Relaxed surfaces of Ta4GaB (P4/mcc)

Miller indices refer to the conventional cell with roughly a = 6.1 Å, c = 5.0 Å. A slab's termination, or an adsorbate's site, needn't be the most stable one. Unless it was free, the lattice is the bulk crystal's, which may come from another functional.

A (110) slab with H added as an adsorbate (4 B, 4 Ga, 1 H and 16 Ta atoms), relaxed in r2SCAN with the first 14 atoms held:
25
Lattice="4.987 0 0 0 8.5427 0 0 0 23.0762" pbc="T T F"
Ta 2.494 0.721 6.448
Ta 0 7.822 6.448
Ta 0 1.818 7.508
Ta 2.494 6.725 7.508
Ga 1.247 4.271 7.858
Ga 3.74 4.271 7.858
B 1.247 0 8.352
B 3.74 0 8.352
Ta 2.494 1.987 8.943
Ta 0 6.556 8.943
Ta 0 0.744 10.275
Ta 0 3.527 10.301
Ta 2.494 5.015 10.301
Ta 2.494 7.799 10.275
Ta 2.496 2.321 11.646
Ta 4.981 6.295 11.626
B 1.127 4.297 12.226
B 3.851 4.294 12.231
Ga 1.256 0.022 12.737
Ga 3.745 0.008 12.75
Ta 2.49 6.09 13.031
Ta 0.002 2.439 13.088
Ta 2.477 3.584 14.105
Ta 4.985 5.058 14.162
H 0.577 3.258 14.841

A (110) slab with H added as an adsorbate (4 B, 4 Ga, 1 H and 16 Ta atoms), relaxed in r2SCAN with the first 14 atoms held:
25
Lattice="4.987 0 0 0 8.5427 0 0 0 23.0762" pbc="T T F"
Ta 2.494 0.721 6.448
Ta 0 7.822 6.448
Ta 0 1.818 7.508
Ta 2.494 6.725 7.508
Ga 1.247 4.271 7.858
Ga 3.74 4.271 7.858
B 1.247 0 8.352
B 3.74 0 8.352
Ta 2.494 1.987 8.943
Ta 0 6.556 8.943
Ta 0 0.744 10.275
Ta 0 3.527 10.301
Ta 2.494 5.015 10.301
Ta 2.494 7.799 10.275
Ta 0 6.292 11.624
Ta 2.494 2.322 11.653
B 1.141 4.295 12.232
B 3.846 4.295 12.232
Ga 1.25 0.012 12.745
Ga 3.737 0.012 12.745
Ta 2.494 6.086 13.034
Ta 0 2.439 13.078
Ta 2.494 3.585 14.117
Ta 0 5.064 14.156
H 0 3.242 14.885

A (110) slab (4 B, 4 Ga and 16 Ta atoms), relaxed in r2SCAN with the first 14 atoms held:
24
Lattice="4.987 0 0 0 8.5427 0 0 0 23.0762" pbc="T T F"
Ta 2.494 0.721 6.448
Ta 0 7.822 6.448
Ta 0 1.818 7.508
Ta 2.494 6.725 7.508
Ga 1.247 4.271 7.858
Ga 3.74 4.271 7.858
B 1.247 0 8.352
B 3.74 0 8.352
Ta 2.494 1.987 8.943
Ta 0 6.556 8.943
Ta 0 0.744 10.275
Ta 0 3.527 10.301
Ta 2.494 5.015 10.301
Ta 2.494 7.799 10.275
Ta 2.494 2.298 11.64
Ta 0 6.268 11.633
B 1.212 4.277 12.227
B 3.776 4.277 12.227
Ga 1.248 0.003 12.718
Ga 3.739 0.003 12.717
Ta 0.001 2.451 13.081
Ta 2.494 6.089 13.06
Ta 2.495 3.567 14.124
Ta 0.001 5 14.138
